Relaxed structures: amorphous SiO2/HfO2 with an oxide layer of 75% Nd and 25% V

Each slab has the added oxide between SiO2 below and HfO2 above. Learned potentials melted, quenched and relaxed it. DFT then relaxed only its middle, for up to 12 steps.

A slab (Hf24Nd6O110Si24V2), relaxed in r2SCAN:
166
Lattice="10.5 0 0 0 10.5 0 0 0 29" pbc="T T F"
O 1.002 2.716 5.099
O 2.278 7.878 5.121
O 2.104 0.169 5.162
O 9.487 4.816 5.217
O 1.642 5.239 5.228
O 3.65 2.209 5.365
O 10.461 9.365 5.424
Si 0.465 4.179 5.642
Si 2.14 1.703 5.714
Si 1.547 9.244 5.703
O 4.192 6.049 5.807
Si 2.596 6.413 5.826
O 9.032 7.354 5.807
O 7.857 9.764 5.77
O 6.905 5.936 5.865
O 5.622 3.816 5.963
O 6.033 1.217 6.136
Si 8.516 5.862 6.078
Si 9.152 8.893 6.236
Si 4.952 2.414 6.312
Si 5.515 5.344 6.479
Si 6.982 0.121 6.838
O 0.287 3.91 7.232
O 1.738 9.137 7.307
O 2.01 1.713 7.35
O 2.138 6.531 7.381
O 8.753 5.523 7.642
O 6.092 9.52 7.668
O 8.085 0.843 7.822
O 4.447 2.524 7.863
O 9.304 9.105 7.871
O 5.449 5.414 8.115
O 3.814 0.083 8.23
Si 2.284 7.912 8.203
O 6.74 3.136 8.272
Si 9.769 4.477 8.332
Si 3.244 1.565 8.392
O 3.886 8.082 8.452
Si 4.805 9.402 8.639
Si 7.939 2.155 8.759
O 9.225 3.092 8.88
Si 5.854 4.204 9.158
Si 9.156 9.157 9.519
O 10.422 5.292 9.61
O 1.669 7.429 9.622
O 2.769 2.127 9.825
O 7.597 9.389 9.95
O 4.65 3.812 10.112
O 9.544 7.757 10.135
O 5.115 9.361 10.207
O 9.873 10.486 10.226
O 7.652 1.85 10.307
O 2.316 4.811 10.341
Si 1.248 6.023 10.328
O 6.957 4.463 10.387
Si 3.185 3.46 10.709
Si 6.462 8.931 10.987
Si 7.522 3.141 11.329
Nd 8.597 6.113 11.31
O 6.602 7.463 11.617
Si 10.009 0.488 11.789
O 0.878 6.446 11.869
O 8.73 3.866 12.01
O 0.453 1.665 12.212
O 6.422 2.299 12.279
O 3.21 3.156 12.269
O 6.372 9.903 12.302
O 10.443 9.573 12.541
O 8.563 0.79 12.627
Si 6.952 0.804 12.853
O 8.745 7.436 13.182
Si 1.36 6.399 13.478
O 2.983 6.58 13.612
V 9.83 8.588 13.802
Nd 1.315 3.043 13.9
O 5.551 5.444 14.016
Nd 4.855 2.762 14.125
O 0.621 5.143 14.063
Nd 6.559 7.681 14.226
O 6.492 0.811 14.378
O 0.696 7.654 14.381
Si 4.015 5.74 14.628
O 7.763 3.267 14.692
O 3.276 4.343 14.84
O 8.811 9.361 14.863
O 2.927 1.583 14.985
Nd 8.753 1.337 15.269
O 0.816 0.005 15.436
O 7.784 6.528 15.608
O 10.46 2.754 15.807
O 4.51 6.763 15.829
Hf 7.125 4.621 15.86
V 2.204 0.562 16.172
O 5.489 3.402 16.155
O 3.316 9.799 16.503
Nd 9.767 6.728 17.124
O 8.652 4.497 17.259
O 8.925 1.309 17.599
O 8.602 8.751 17.591
O 1.095 1.168 17.682
O 3.609 1.56 17.677
O 0.795 4.891 17.72
O 0.751 8.534 17.731
O 5.786 8.494 17.695
O 6.146 1.334 17.812
Hf 10.192 3.17 17.766
O 3.674 4.89 17.847
O 6.234 5.054 17.802
Hf 4.869 6.6 17.89
Hf 4.807 10.299 18.018
Hf 4.823 3.2 18.071
Hf 9.997 10.112 18.175
O 3.305 7.027 18.995
O 8.538 6.638 19.103
Hf 2.129 4.96 19.212
Hf 7.356 8.432 19.199
Hf 7.521 1.432 19.289
Hf 2.285 1.477 19.338
Hf 7.587 4.893 19.304
Hf 1.937 8.4 19.332
O 3.295 10.066 19.316
O 8.681 3.155 19.383
O 0.851 3.093 19.597
O 3.354 3.183 19.599
O 8.584 10.184 19.632
O 6.122 3.188 19.697
O 6.036 6.725 19.704
O 6.038 10.144 19.723
O 0.912 6.647 19.799
O 0.768 10.204 19.789
O 1.97 1.427 21.398
O 7.217 1.423 21.386
O 1.973 4.925 21.405
O 7.22 4.93 21.389
O 1.97 8.42 21.398
O 7.218 8.422 21.393
O 4.69 1.416 21.586
O 9.946 1.426 21.588
O 4.696 4.919 21.595
O 9.947 4.922 21.592
O 4.694 8.416 21.592
O 9.945 8.424 21.586
Hf 0.564 3.174 21.886
Hf 5.807 3.168 21.87
Hf 0.564 6.673 21.883
Hf 5.813 6.669 21.88
Hf 0.561 10.173 21.878
Hf 5.808 10.168 21.875
Hf 3.226 1.415 22.983
Hf 8.473 1.423 22.972
Hf 3.229 4.916 22.988
Hf 8.474 4.922 22.975
Hf 3.226 8.415 22.983
Hf 8.476 8.423 22.975
O 7.182 3.175 23.337
O 1.934 10.172 23.349
O 7.182 10.179 23.344
O 1.934 3.167 23.361
O 4.378 3.162 23.405
O 9.622 3.171 23.407
O 1.934 6.675 23.36
O 4.378 6.664 23.41
O 7.184 6.674 23.354
O 9.623 6.675 23.401
O 4.377 10.165 23.408
O 9.623 10.173 23.401

A slab (Hf24Nd6O110Si24V2), relaxed in r2SCAN:
166
Lattice="10.5 0 0 0 10.5 0 0 0 30" pbc="T T F"
O 3.56 4.599 5.421
O 1.228 3.155 5.624
O 5.62 2.829 5.748
O 6.222 5.467 5.676
O 1.014 5.761 5.774
O 0.452 0.403 6.019
O 6.392 0.08 6.132
Si 5.069 4.354 6.068
Si 2.032 4.522 6.073
O 8.871 6.285 6.089
O 6.923 8.059 6.197
O 0.21 8.219 6.279
Si 7.275 6.494 6.43
Si 0.953 1.858 6.585
Si 10.4 6.647 6.575
Si 6.131 1.59 6.7
Si 7.186 9.444 7.011
Si 10.399 9.663 6.952
O 8.786 9.761 7.122
O 2.431 1.623 7.195
O 7.603 1.926 7.259
O 10.278 2.245 7.639
O 4.848 4.446 7.675
O 2.263 4.556 7.685
O 5.017 1.381 7.853
O 8.531 4.134 8.015
O 7.056 6.276 8.022
Si 8.781 2.547 8.146
O 0.083 6.417 8.186
Si 3.51 1.493 8.387
O 0.661 9.747 8.397
O 6.623 9.384 8.547
Si 3.548 4.322 8.644
Si 7.683 5.137 8.953
O 3.064 0.186 9.196
O 3.448 2.837 9.291
Si 1.598 10.185 9.625
O 8.501 2.151 9.692
Si 10.344 5.916 9.705
O 3.661 5.41 9.793
O 8.751 5.905 9.929
O 6.627 4.561 10.011
Si 6.274 9.627 10.107
O 0.385 4.476 10.288
O 6.328 0.737 10.368
O 0.919 0.963 10.36
O 4.868 8.953 10.564
O 1.871 9.024 10.704
O 0.594 6.831 10.767
Si 7.556 1.649 10.92
O 7.384 9.004 11.098
O 9.866 9.012 11.186
Si 3.69 5.394 11.408
Si 6.599 4.42 11.647
Si 0.739 8.226 11.575
O 6.929 2.821 11.839
Si 0.888 4.269 11.836
O 3.47 6.944 11.773
O 8.529 0.756 11.863
Si 1.198 1.368 11.887
O 2.479 4.484 11.947
Si 4.296 8.318 11.948
O 5.034 4.736 12.02
Si 8.6 9.633 11.973
O 0.467 2.744 12.16
O 2.758 1.331 12.429
O 7.512 5.178 12.709
O 3.424 9.337 12.842
O 0.791 0.155 12.941
O 5.568 7.87 12.854
O 0.858 7.9 13.114
O 0.285 4.997 13.177
Si 2.456 10.497 13.386
O 8.66 9.226 13.518
Nd 9.19 6.855 13.633
V 5.639 8.04 14.602
Nd 6.884 3.884 14.913
V 0.205 4.211 14.91
O 6.014 9.669 14.867
O 2.403 0.048 14.957
O 7.808 1.796 15.036
Nd 9.686 0.381 15.086
O 0.519 2.542 15.111
O 6.982 7.026 15.064
O 9.129 4.702 15.175
O 4.194 7.632 15.316
O 5.112 2.407 15.434
O 10.022 7.516 15.56
Hf 6.269 0.847 16.045
O 1.157 5.014 16.013
Nd 1.792 7.954 16.123
Nd 3.024 1.907 16.28
O 7.998 10.175 16.646
O 4.511 0.164 16.809
O 0.505 9.821 16.805
Nd 8.262 7.834 16.91
O 7.102 4.125 17.075
O 2.395 3.483 17.996
O 2.155 6.526 18.038
O 6.396 1.359 18.186
O 9.648 6.312 18.243
O 6.739 6.561 18.214
O 2.72 8.989 18.226
O 9.774 3.794 18.325
Hf 1.025 4.86 18.44
O 2.635 0.974 18.473
O 9.763 1.062 18.452
Hf 8.025 4.929 18.526
Hf 7.966 0.039 18.675
Hf 4.399 10.14 18.735
Hf 0.957 10.222 18.715
O 6.372 9.207 18.831
O 9.106 8.916 18.962
O 4.495 3.453 19.806
Hf 2.701 7.467 19.772
Hf 2.736 2.497 19.853
Hf 9.785 2.458 19.915
Hf 6.016 7.386 19.889
Hf 6.104 2.413 19.956
O 7.799 3.551 19.975
Hf 9.843 7.375 19.976
O 0.972 8.67 20.025
O 1.023 3.574 20.135
O 4.34 8.65 20.094
O 4.521 0.942 20.328
O 0.98 6.125 20.308
O 4.422 6.222 20.313
O 0.907 1.03 20.39
O 7.939 1.017 20.422
O 7.977 6.403 20.404
O 2.695 2.15 22.03
O 6.198 2.153 22.027
O 9.689 2.156 22.031
O 2.711 7.399 22.023
O 6.205 7.402 22.023
O 9.697 7.404 22.03
O 2.704 4.872 22.223
O 6.204 4.874 22.226
O 9.703 4.878 22.233
O 2.7 10.124 22.219
O 6.204 10.127 22.218
O 9.702 10.126 22.222
Hf 0.951 0.74 22.512
Hf 4.452 0.741 22.508
Hf 7.952 0.745 22.51
Hf 0.956 5.987 22.513
Hf 4.455 5.99 22.509
Hf 7.952 5.993 22.515
Hf 2.701 3.404 23.616
Hf 6.2 3.404 23.615
Hf 9.699 3.405 23.62
Hf 2.706 8.652 23.608
Hf 6.205 8.655 23.608
Hf 9.703 8.656 23.613
O 0.945 2.108 23.986
O 4.451 2.11 23.983
O 7.945 2.112 23.988
O 0.955 4.55 24.045
O 4.45 4.553 24.041
O 7.95 4.555 24.045
O 0.961 7.358 23.98
O 4.459 7.361 23.981
O 7.949 7.363 23.987
O 0.953 9.799 24.039
O 4.453 9.803 24.033
O 7.955 9.806 24.036

A slab (Hf24Nd6O110Si24V2), relaxed in r2SCAN:
166
Lattice="10.5 0 0 0 10.5 0 0 0 29" pbc="T T F"
O 8.038 7.598 5.137
O 1.297 8.131 5.222
O 9.515 9.741 5.16
O 1.614 5.299 5.34
O 1.598 0.231 5.387
O 8.597 4.931 5.522
O 2.584 2.646 5.636
O 6.602 9.758 5.616
Si 0.568 9.525 5.72
Si 8.099 9.102 5.767
O 4.185 0.449 6.098
O 0.085 3.268 6.134
Si 1.607 3.85 6.144
Si 8.619 6.443 6.101
Si 1.216 6.733 6.063
Si 2.69 1.112 6.219
O 10.165 6.702 6.502
Si 9.147 3.828 6.598
O 7.977 2.748 6.764
Si 5.559 10.349 6.755
O 0.426 9.484 7.346
O 2.138 6.81 7.398
O 8.351 9.051 7.378
O 6.371 1.012 7.503
O 7.773 6.522 7.473
O 2.039 4.202 7.663
O 2.243 1.185 7.789
O 9.152 0.88 7.964
Si 7.746 1.691 7.959
O 5.19 9.317 7.987
O 9.245 4.48 8.106
Si 9.56 9.828 8.134
Si 2.451 5.575 8.411
O 6.657 4.666 8.733
Si 8.066 5.465 8.654
O 4.051 5.562 8.656
Si 2.498 1.19 9.363
O 7.531 2.112 9.512
Si 4.988 9.884 9.496
O 4.043 0.716 9.601
Si 5.346 5.169 9.582
O 9.525 9.351 9.652
O 1.662 5.737 9.841
O 2.102 2.641 9.998
O 1.53 0.129 10.073
O 6.454 10.262 10.068
O 8.616 5.734 10.173
O 5.813 6.503 10.403
O 4.4 8.702 10.378
O 1.581 8.222 10.594
Si 7.093 1.093 10.7
O 5.052 4.021 10.693
O 10.069 3.56 10.856
Si 1.888 6.735 11.119
Si 1.077 3.03 11.221
Si 9.079 9.506 11.182
Si 4.881 7.466 11.314
Si 8.93 4.647 11.362
Si 1.519 9.655 11.365
O 8.429 0.52 11.468
O 3.456 6.639 11.566
O 6.039 1.804 11.676
O 7.525 3.936 11.786
O 8.308 8.313 11.833
Si 5.967 3.433 11.924
O 0.987 1.706 12.134
O 10.49 9.659 12.078
O 1.84 4.006 12.274
O 2.621 9.858 12.512
O 1.132 6.69 12.56
O 9.515 5.265 12.737
O 5.258 7.884 12.793
Nd 2.963 1.963 13.444
O 5.311 3.657 13.356
Nd 9.774 1.207 13.618
Nd 9.46 7.569 13.631
Nd 3.233 7.886 13.82
Hf 0.802 4.866 13.889
O 7.687 1.868 14.3
O 2.56 5.819 14.613
O 0.029 3.215 14.731
O 1.484 0.995 14.761
O 0.901 8.615 14.821
O 7.42 6.68 14.92
O 8.254 9.193 14.995
O 2.694 3.392 15.171
Nd 6.775 3.807 15.237
O 10.368 6.038 15.216
Hf 7.422 0.531 15.825
Si 3.028 4.829 15.817
O 9.439 1.002 15.986
V 7.453 7.916 16.018
O 5.845 1.853 16.117
O 3.253 8.543 16.13
O 4.562 5.148 16.232
O 6.103 9.286 16.174
Hf 0.716 1.908 16.305
V 1.57 8.76 16.348
O 8.533 4.657 16.844
O 1.937 5.013 17.045
O 1.376 10.285 17.048
O 8.772 7.602 17.095
Hf 10.213 5.654 17.22
O 6.4 7.225 17.506
O 1.066 7.543 17.534
O 2.295 2.188 17.608
O 7.336 0.454 17.834
O 6.44 3.985 17.754
Hf 5.148 8.95 17.981
O 10.437 3.865 18.239
Hf 5.218 5.52 18.182
Nd 5.327 2.019 18.27
O 3.95 10.477 18.478
O 10.377 1.018 18.607
O 4.034 7.301 18.593
O 3.998 4.112 18.837
Hf 1.966 3.882 18.916
Hf 8.188 4.195 18.883
Hf 1.919 0.562 18.963
O 9.186 5.974 19.049
Hf 7.961 7.556 19.151
Hf 8.661 0.513 19.325
Hf 2.204 7.459 19.29
O 9.05 9.118 19.473
O 7.354 2.338 19.622
O 6.346 8.966 19.57
O 1.446 5.731 19.719
O 6.693 5.702 19.669
O 1.498 9.226 19.749
O 1.624 2.248 19.922
O 2.711 0.487 21.386
O 7.961 0.487 21.39
O 2.709 3.987 21.388
O 7.961 3.986 21.392
O 2.711 7.487 21.384
O 7.963 7.486 21.39
O 0.182 0.487 21.578
O 5.433 0.487 21.582
O 0.181 3.988 21.582
O 5.431 3.985 21.582
O 0.182 7.487 21.581
O 5.435 7.486 21.581
Hf 1.297 2.238 21.869
Hf 6.549 2.237 21.874
Hf 1.296 5.738 21.868
Hf 6.548 5.735 21.872
Hf 1.298 9.237 21.867
Hf 6.549 9.236 21.872
Hf 3.961 0.485 22.972
Hf 9.214 0.485 22.973
Hf 3.96 3.984 22.972
Hf 9.211 3.986 22.976
Hf 3.961 7.485 22.969
Hf 9.212 7.486 22.974
O 2.666 2.238 23.344
O 7.918 2.239 23.349
O 2.665 5.741 23.343
O 7.916 5.738 23.348
O 2.667 9.24 23.341
O 7.917 9.239 23.347
O 5.108 2.236 23.399
O 10.359 2.235 23.396
O 5.106 5.734 23.394
O 10.358 5.737 23.397
O 5.108 9.235 23.395
O 10.36 9.237 23.395

A slab (Hf24Nd6O110Si24V2), relaxed in r2SCAN:
166
Lattice="10.5 0 0 0 10.5 0 0 0 29" pbc="T T F"
O 6.117 7.909 5.119
O 3.55 8.438 5.057
O 8.722 7.001 5.29
O 0.806 8.001 5.252
O 2.307 5.9 5.499
O 5.354 0.035 5.716
Si 2.321 7.546 5.679
Si 4.986 8.916 5.744
O 6.654 5.325 5.76
Si 7.18 6.887 5.85
O 6.625 2.439 6.121
Si 10.06 7.42 6.156
Si 6.469 0.862 6.641
O 7.717 10.283 6.585
O 0.992 3.598 6.692
Si 6.401 3.985 6.702
Si 1.484 5.181 6.747
O 0.138 6.085 6.917
O 9.618 8.591 7.208
O 4.889 4.062 7.272
O 7.299 7.582 7.335
O 2.421 7.739 7.294
O 4.834 8.659 7.35
Si 8.091 9.01 7.572
O 7.447 4.266 7.901
Si 1.266 2.675 8.027
O 2.571 5.163 7.973
O 0.709 1.144 8.14
Si 3.432 8.661 8.144
O 2.777 10.134 8.137
O 2.889 2.609 8.218
O 6.251 1.048 8.266
Si 3.678 4.028 8.338
O 10.302 3.428 8.775
Si 8.845 4.255 8.912
Si 1.563 0.152 9.132
O 7.623 9.422 9.067
O 9.255 5.829 9.219
Si 7.117 0.421 9.483
O 3.504 7.891 9.557
O 4.186 4.195 9.827
O 0.239 9.926 9.826
O 8.557 1.075 9.873
O 1.094 6.673 10.287
O 8.22 3.741 10.352
O 2.462 0.58 10.453
Si 9.993 6.454 10.533
Si 9.675 0.281 10.74
O 6.132 0.536 10.726
Si 2.519 7.327 10.74
O 9.198 7.714 11.146
O 2.102 8.701 11.471
O 0.06 1.318 11.599
O 9.763 5.386 11.724
O 1.535 3.526 11.849
Si 8.605 4.278 11.818
O 3.425 6.483 11.78
Si 2.705 10.143 11.767
Nd 3.704 4.067 11.976
O 8.934 9.982 11.969
Si 5.376 0.626 12.127
O 4.317 9.833 12.097
O 6.777 8.119 12.254
Si 8.339 8.45 12.332
O 4.392 1.835 12.446
Si 0.417 2.624 12.488
O 7.23 4.704 12.556
O 9.39 3.238 12.812
O 2.016 0.122 13.126
O 6.492 0.476 13.296
Nd 4.867 7.673 13.283
O 0.793 8.058 13.457
O 8.738 8.393 13.933
O 0.754 2.173 14.024
Si 6.658 4.525 14.088
O 5.278 5.4 14.064
Nd 10.384 10.255 14.205
O 6.493 2.918 14.333
O 3.482 3.511 14.383
Si 7.025 1.387 14.541
Nd 3.033 1.379 14.71
O 10.272 5.819 14.671
O 2.718 6.565 14.749
V 0.994 7.002 14.662
O 8.62 1.309 14.79
O 4.081 9.52 15.018
O 7.787 4.992 15.147
Nd 9.868 3.473 15.384
Hf 3.459 4.902 15.688
O 6.031 7.856 15.671
O 6.222 0.812 15.833
Nd 8.385 7.122 15.878
O 1.256 0.457 16.026
O 1.568 4.159 16.096
O 0.49 7.988 16.069
V 4.822 8.849 16.364
O 5.054 4.617 16.881
O 3.655 7.909 17.126
O 8.099 9.502 17.52
O 0.049 2.522 17.64
O 7.936 2.473 17.602
Hf 6.846 0.642 17.716
O 0.036 5.777 17.733
O 2.681 2.404 17.806
O 2.676 5.743 17.79
O 7.773 5.678 17.798
Hf 1.366 0.81 17.94
Hf 1.397 7.447 17.863
O 5.101 9.917 17.85
Hf 6.552 4.024 18.058
Hf 1.285 4.148 18.13
O 1.979 9.396 18.182
O 5.559 2.058 18.435
O 10.299 7.832 19.027
O 10.278 0.514 19.204
Hf 9.204 2.399 19.276
Hf 9.094 5.895 19.286
Hf 3.726 9.146 19.281
Hf 8.954 9.298 19.323
Hf 3.916 2.526 19.389
Hf 4.017 5.958 19.384
O 5.151 4.311 19.529
O 5.019 7.607 19.463
O 10.304 4.1 19.601
O 7.73 0.611 19.707
O 2.947 0.655 19.731
O 7.808 4.032 19.787
O 2.576 4.111 19.807
O 2.481 7.48 19.766
O 7.934 7.59 19.859
O 3.734 2.354 21.448
O 8.983 2.351 21.446
O 3.735 5.843 21.446
O 8.983 5.848 21.446
O 3.737 9.344 21.442
O 8.989 9.346 21.445
O 1.204 2.347 21.637
O 6.455 2.348 21.64
O 1.205 5.846 21.637
O 6.456 5.846 21.642
O 1.21 9.347 21.644
O 6.46 9.345 21.634
Hf 2.321 0.598 21.927
Hf 7.573 0.598 21.922
Hf 2.324 4.097 21.928
Hf 7.573 4.097 21.928
Hf 2.324 7.595 21.924
Hf 7.576 7.596 21.928
Hf 4.986 2.346 23.033
Hf 10.235 2.347 23.031
Hf 4.987 5.845 23.034
Hf 10.237 5.846 23.031
Hf 4.989 9.344 23.026
Hf 10.236 9.345 23.033
O 3.69 0.599 23.398
O 6.131 0.594 23.447
O 8.937 0.6 23.399
O 3.691 4.104 23.407
O 8.941 4.104 23.404
O 3.693 7.597 23.396
O 8.944 7.598 23.403
O 0.88 0.598 23.456
O 0.884 4.094 23.454
O 6.135 4.093 23.458
O 0.886 7.594 23.454
O 6.136 7.598 23.454

A slab (Hf24Nd6O110Si24V2), relaxed in r2SCAN:
166
Lattice="10.5 0 0 0 10.5 0 0 0 29" pbc="T T F"
O 10.174 3.996 5.006
O 0.719 6.55 5.074
O 10.313 9.225 5.166
O 7.575 3.194 5.308
O 9.475 1.37 5.397
O 2.319 4.42 5.384
O 6.128 1.006 5.484
Si 0.816 5 5.638
Si 9.132 2.937 5.714
O 4.923 3.544 5.658
Si 0.765 8.012 5.777
O 2.261 8.677 5.837
O 4.152 6.164 5.926
Si 6.217 2.586 5.985
Si 10.264 0.127 6.051
O 5.412 8.695 6.06
O 3.888 0.28 6.237
Si 3.755 4.588 6.157
O 1.303 0.606 6.267
Si 5.433 10.312 6.378
Si 2.505 10.096 6.639
Si 4.936 7.294 6.803
O 0.504 5.069 7.236
O 6.242 6.45 7.25
O 9.269 3.171 7.318
O 0.287 7.834 7.322
O 9.679 10.195 7.514
O 6.409 2.52 7.61
O 3.454 4.271 7.721
O 8.171 8.088 7.671
O 6.099 10.469 7.861
Si 9.75 4.507 8.103
O 4.032 7.667 8.107
Si 9.619 8.668 8.071
O 8.523 5.543 8.23
Si 7.463 6.754 8.243
O 2.544 9.824 8.232
Si 6.594 1.3 8.671
Si 3.36 8.737 9.137
O 8.128 1.141 9.243
Si 3.274 4.098 9.319
O 2.15 2.905 9.541
O 10.301 4.263 9.581
O 9.763 8.357 9.645
O 6.777 7.022 9.677
O 5.786 1.55 10.041
O 2.579 5.398 9.994
O 4.662 3.899 10.15
O 2.282 7.951 10.071
O 4.407 9.409 10.103
Si 0.752 3.179 10.322
O 10.276 1.906 10.518
Si 8.659 1.744 10.656
Si 2.176 6.608 10.947
O 7.779 3.049 11.097
Si 9.81 7.63 11.052
Si 6.953 7.482 11.196
V 5.892 3.281 11.344
O 0.537 6.648 11.35
O 7.417 9.078 11.325
O 8.467 6.779 11.538
Nd 5.357 10.424 11.749
O 1.123 3.84 11.754
O 8.513 0.724 11.935
O 5.75 7.33 12.18
O 9.905 8.845 12.15
O 5.228 2.248 12.417
O 6.176 4.617 12.391
O 2.784 6.599 12.428
Si 8.507 9.699 12.442
Si 1.063 3.721 13.348
O 0.256 2.275 13.628
O 4.328 9.976 13.643
Nd 8.252 5.198 13.69
Nd 1.05 7.528 13.845
O 8.043 9.532 13.927
O 2.511 3.56 14.025
O 0.264 4.951 14.022
Nd 4.653 6.296 13.952
O 0.824 10.037 14.082
V 0.271 0.945 14.744
O 6.811 6.489 14.753
O 9.584 6.947 14.879
O 2.965 7.877 14.922
O 8.444 3.839 15.41
Hf 3.825 9.653 15.418
O 9.172 1.184 15.652
Hf 2.948 3.018 15.914
O 4.33 4.586 15.876
Nd 7.957 8.248 15.876
O 1.277 1.446 15.995
O 3.965 1.207 16.063
Si 8.178 2.438 16.139
O 5.36 8.72 16.308
O 6.709 1.849 16.361
O 10.479 9.423 16.463
Nd 10.128 5.256 16.822
O 1.619 3.889 17.114
O 2.536 9.242 17.302
Si 0.982 8.723 17.509
O 8.949 2.644 17.629
O 8.604 6.738 17.58
Hf 5.241 1.616 17.743
O 8.302 10.118 17.686
Hf 10.017 0.685 17.804
Hf 4.721 4.936 17.818
O 3.467 6.578 17.833
O 0.897 7.15 17.839
O 3.791 3.015 17.907
Hf 4.702 8.2 18.145
O 5.977 6.437 18.184
O 6.235 3.637 18.334
O 4.491 10.302 18.363
O 1.22 1.514 18.756
O 0.633 9.618 18.857
Hf 2.159 3.22 19.213
O 6.486 1.314 19.337
Hf 7.689 6.774 19.288
Hf 2.595 10.371 19.303
Hf 7.785 2.984 19.374
Hf 2.155 6.42 19.381
O 6.264 8.505 19.393
O 0.972 4.86 19.484
Hf 7.511 10.051 19.477
O 3.59 4.89 19.733
O 9.017 1.235 19.771
O 8.455 4.878 19.789
O 3.282 8.364 19.797
O 3.48 1.55 19.932
O 8.767 8.39 19.916
O 2.361 3.149 21.492
O 7.612 3.151 21.496
O 2.352 6.635 21.495
O 7.602 6.635 21.497
O 2.359 10.139 21.494
O 7.611 10.139 21.495
O 4.886 3.144 21.689
O 10.135 3.141 21.686
O 4.878 6.643 21.696
O 10.129 6.637 21.691
O 4.881 10.14 21.69
O 10.136 10.136 21.683
Hf 3.771 1.394 21.978
Hf 9.022 1.388 21.977
Hf 3.765 4.892 21.982
Hf 9.012 4.888 21.982
Hf 3.765 8.39 21.982
Hf 9.017 8.386 21.979
Hf 1.103 3.14 23.074
Hf 6.354 3.143 23.079
Hf 1.098 6.636 23.078
Hf 6.349 6.641 23.082
Hf 1.101 10.136 23.074
Hf 6.352 10.14 23.076
O 2.393 1.392 23.443
O 7.645 1.393 23.443
O 2.39 8.388 23.449
O 7.642 8.389 23.447
O 5.205 1.392 23.504
O 10.454 1.386 23.502
O 2.389 4.889 23.452
O 5.198 4.892 23.511
O 7.639 4.892 23.457
O 10.447 4.887 23.508
O 5.2 8.395 23.512
O 10.45 8.389 23.507
